Relaxed crystal structures

Ga(NH3)3F3 (P21/c), relaxed in r2SCAN+rVV10:
{"group": "P2_1/c", "cell": {"a": 8.401, "b": 7.222, "c": 8.062, "beta": 90.67}, "sites": [["Ga", "2a", 0, 0, 0], ["Ga", "2d", 0.5, 0, 0.5], ["N", "4e", 0.0666, 0.2268, 0.5085], ["N", "4e", 0.2211, 0.5717, 0.4158], ["N", "4e", 0.4161, 0.5255, 0.7636], ["H", "4e", 0.0105, 0.1578, 0.6022], ["H", "4e", 0.0419, 0.1569, 0.401], ["H", "4e", 0.186, 0.2095, 0.5285], ["H", "4e", 0.2274, 0.5884, 0.2897], ["H", "4e", 0.2573, 0.6927, 0.4712], ["H", "4e", 0.2946, 0.541, 0.7632], ["H", "4e", 0.3021, 0.0283, 0.946], ["H", "4e", 0.4374, 0.0889, 0.1923], ["H", "4e", 0.4621, 0.6343, 0.699], ["F", "4e", 0.0778, 0.5293, 0.7251], ["F", "4e", 0.3017, 0.5912, 0.0778], ["F", "4e", 0.4204, 0.2502, 0.5036]]}

Cs4KLiGa2F12 (R-3m), relaxed in r2SCAN+rVV10:
{"group": "R-3m", "cell": {"a": 6.249, "c": 30.317}, "sites": [["Cs", "6c", 0, 0, 0.1331], ["Cs", "6c", 0, 0, 0.2865], ["K", "3a", 0, 0, 0], ["Li", "3b", 0, 0, 0.5], ["Ga", "6c", 0, 0, 0.4161], ["F", "18h", 0.1382, 0.8618, 0.4559], ["F", "18h", 0.144, 0.856, 0.6183]]}

Cs2KGaF6 (Fm-3m), relaxed in r2SCAN+rVV10:
{"group": "Fm-3m", "cell": {"a": 8.904}, "sites": [["Cs", "8c", 0.25, 0.25, 0.25], ["K", "4b", 0.5, 0.5, 0.5], ["Ga", "4a", 0, 0, 0], ["F", "24e", 0.2135, 0, 0]]}

Li4GaF7 (F-43m), relaxed in r2SCAN+rVV10:
{"group": "F-43m", "cell": {"a": 8.174}, "sites": [["Li", "16e", 0.374, 0.374, 0.374], ["Ga", "4a", 0, 0, 0], ["F", "4c", 0.25, 0.25, 0.25], ["F", "24f", 0.2336, 0, 0]]}

Li4GaF7 (P-1), relaxed in r2SCAN+rVV10:
{"group": "P-1", "cell": {"a": 5.095, "b": 4.834, "c": 5.116, "alpha": 102.62, "beta": 92.09, "gamma": 103.66}, "sites": [["Ga", "1a", 0, 0, 0], ["F", "1h", 0.5, 0.5, 0.5], ["F", "2i", 0.9105, 0.2345, 0.3185], ["F", "2i", 0.2996, 0.9226, 0.173], ["F", "2i", 0.2387, 0.3496, 0.9665], ["Li", "2i", 0.4244, 0.6901, 0.8351], ["Li", "2i", 0.787, 0.3938, 0.6537]]}

Li3GaF6 (R3), relaxed in r2SCAN+rVV10:
{"group": "R3", "cell": {"a": 4.933, "c": 13.469}, "sites": [["Ga", "3a", 0, 0, 0], ["Li", "3a", 0, 0, 0.5094], ["Li", "3a", 0, 0, 0.3025], ["Li", "3a", 0, 0, 0.7963], ["F", "9b", 0.0258, 0.3371, 0.0722], ["F", "9b", 0.3041, 0.2993, 0.9109]]}

Li3GaF6 (R3), relaxed in r2SCAN:
{"group": "R3", "cell": {"a": 4.957, "c": 13.54}, "sites": [["Ga", "3a", 0, 0, 0], ["Li", "3a", 0, 0, 0.5102], ["Li", "3a", 0, 0, 0.3026], ["Li", "3a", 0, 0, 0.7959], ["F", "9b", 0.0259, 0.3358, 0.0721], ["F", "9b", 0.3032, 0.2983, 0.9114]]}

LiMgGaF6 (P42nm), relaxed in r2SCAN+rVV10:
{"group": "P4_2nm", "cell": {"a": 4.573, "c": 8.919}, "sites": [["Li", "2a", 0, 0, 0], ["Mg", "2a", 0, 0, 0.3303], ["Ga", "2a", 0, 0, 0.6664], ["F", "4c", 0.1925, 0.1925, 0.5056], ["F", "4c", 0.1959, 0.1959, 0.8237], ["F", "4c", 0.2074, 0.2074, 0.1682]]}

Cs2GaF5 (P4/mmm), relaxed in r2SCAN+rVV10:
{"group": "P4/mmm", "cell": {"a": 6.488, "c": 3.976}, "sites": [["Cs", "2e", 0, 0.5, 0.5], ["Ga", "1a", 0, 0, 0], ["F", "1b", 0, 0, 0.5], ["F", "4j", 0.2036, 0.2036, 0]]}

Cs2GaF5 (Pnma), relaxed in r2SCAN+rVV10:
{"group": "Pnma", "cell": {"a": 7.742, "b": 5.902, "c": 12.429}, "sites": [["Cs", "4c", 0.6453, 0.25, 0.0833], ["Cs", "4c", 0.9925, 0.25, 0.7725], ["Ga", "4c", 0.1504, 0.25, 0.0633], ["F", "4a", 0, 0, 0], ["F", "4c", 0.0021, 0.25, 0.1793], ["F", "4c", 0.2716, 0.25, 0.9332], ["F", "8d", 0.29, 0.0206, 0.1191]]}
